Relaxed crystal structures

DyCrWO6 (Pna21), relaxed in r2SCAN+U:
{"group": "Pna2_1", "cell": {"a": 10.891, "b": 5.157, "c": 7.319}, "sites": [["Dy", "4a", 0.4554, 0.0458, 0.25], ["Cr", "4a", 0.3673, 0.5486, 0.5019], ["W", "4a", 0.3538, 0.5574, 0.9944], ["O", "4a", 0.2864, 0.8854, 0.4342], ["O", "4a", 0.2919, 0.8773, 0.0641], ["O", "4a", 0.5262, 0.7303, 0.4568], ["O", "4a", 0.5222, 0.7454, 0.0398], ["O", "4a", 0.3819, 0.673, 0.752], ["O", "4a", 0.3567, 0.44, 0.2418]]}

CrVWO6 (P-421m), relaxed in r2SCAN+U:
{"group": "P-42_1m", "cell": {"a": 4.607, "c": 8.93}, "sites": [["W", "2c", 0, 0.5, 0.2526], ["Cr", "2c", 0, 0.5, 0.5853], ["V", "2c", 0, 0.5, 0.9155], ["O", "4e", 0.2957, 0.7957, 0.2519], ["O", "4e", 0.3047, 0.8047, 0.5881], ["O", "4e", 0.3029, 0.8029, 0.9078]]}

CrRuSbO6 (P42nm), relaxed in r2SCAN+U:
{"group": "P4_2nm", "cell": {"a": 4.568, "c": 9.267}, "sites": [["Sb", "2a", 0, 0, 0], ["Cr", "2a", 0, 0, 0.3329], ["Ru", "2a", 0, 0, 0.6672], ["O", "4c", 0.3078, 0.3078, -0.0025], ["O", "4c", 0.3051, 0.3051, 0.3327], ["O", "4c", 0.3048, 0.3048, 0.6669]]}

CrRhSbO6 (P42nm), relaxed in r2SCAN+U:
{"group": "P4_2nm", "cell": {"a": 4.557, "c": 9.227}, "sites": [["Sb", "2a", 0, 0, 0], ["Cr", "2a", 0, 0, 0.3333], ["Rh", "2a", 0, 0, 0.6672], ["O", "4c", 0.3073, 0.3073, 0.9974], ["O", "4c", 0.3038, 0.3038, 0.3343], ["O", "4c", 0.3055, 0.3055, 0.6687]]}

CrTiMoO6 (P42nm), relaxed in r2SCANh:
{"group": "P4_2nm", "cell": {"a": 4.555, "c": 9.024}, "sites": [["Mo", "2a", 0, 0, 0], ["Cr", "2a", 0, 0, 0.3329], ["Ti", "2a", 0, 0, 0.6725], ["O", "4c", 0.2975, 0.2975, 0.9985], ["O", "4c", 0.3033, 0.3033, 0.3279], ["O", "4c", 0.3035, 0.3035, 0.6649]]}

CrTiMoO6 (P42nm), relaxed in r2SCAN+U:
{"group": "P4_2nm", "cell": {"a": 4.568, "c": 9.087}, "sites": [["Mo", "2a", 0, 0, 0], ["Cr", "2a", 0, 0, 0.333], ["Ti", "2a", 0, 0, 0.6709], ["O", "4c", 0.2986, 0.2986, 0.9992], ["O", "4c", 0.3038, 0.3038, 0.3284], ["O", "4c", 0.3037, 0.3037, 0.6661]]}

CrTiMoO6 (P-421m), relaxed in r2SCAN+U:
{"group": "P-42_1m", "cell": {"a": 4.566, "c": 9.119}, "sites": [["Cr", "2c", 0, 0.5, 0.2503], ["Ti", "2c", 0, 0.5, 0.5687], ["Mo", "2c", 0, 0.5, 0.9029], ["O", "4e", 0.3042, 0.8042, 0.2552], ["O", "4e", 0.3034, 0.8034, 0.5845], ["O", "4e", 0.2974, 0.7974, 0.9193]]}

CrGeMoO6 (P-421m), relaxed in r2SCAN+U:
{"group": "P-42_1m", "cell": {"a": 4.491, "c": 9.09}, "sites": [["Cr", "2c", 0, 0.5, 0.2571], ["Ge", "2c", 0, 0.5, 0.5708], ["Mo", "2c", 0, 0.5, 0.9012], ["O", "4e", 0.3094, 0.8094, 0.2624], ["O", "4e", 0.302, 0.802, 0.5795], ["O", "4e", 0.2994, 0.7994, 0.9178]]}

CrTiMoO6 (Cmmm), relaxed in r2SCAN+U:
{"group": "Cmmm", "cell": {"a": 6.428, "b": 6.477, "c": 9.118}, "sites": [["Cr", "2a", 0, 0, 0], ["Cr", "2c", 0.5, 0, 0.5], ["Mo", "4k", 0, 0, 0.3299], ["Ti", "4l", 0, 0.5, 0.1599], ["O", "4g", 0.3072, 0, 0], ["O", "8o", 0.2998, 0, 0.3329], ["O", "4j", 0, 0.1968, 0.5], ["O", "8n", 0, 0.1973, 0.1657]]}

CrTiMoO6 (P21/c), relaxed in r2SCAN+U:
{"group": "P2_1/n", "cell": {"a": 5.51, "b": 5.032, "c": 13.584, "beta": 90.51}, "sites": [["Ti", "4e", 0.1648, 0.2682, -0.0032], ["Mo", "4e", 0.3511, 0.7579, 0.1665], ["Cr", "4e", 0.655, 0.2552, 0.1668], ["O", "4e", 0.3824, 0.4138, 0.0892], ["O", "4e", 0.63, 0.9213, 0.0903], ["O", "4e", 0.1329, 0.9128, 0.0774], ["O", "4e", 0.8859, 0.4198, 0.0745], ["O", "4e", 0.6074, 0.591, 0.2417], ["O", "4e", 0.3902, 0.0849, 0.2438]]}
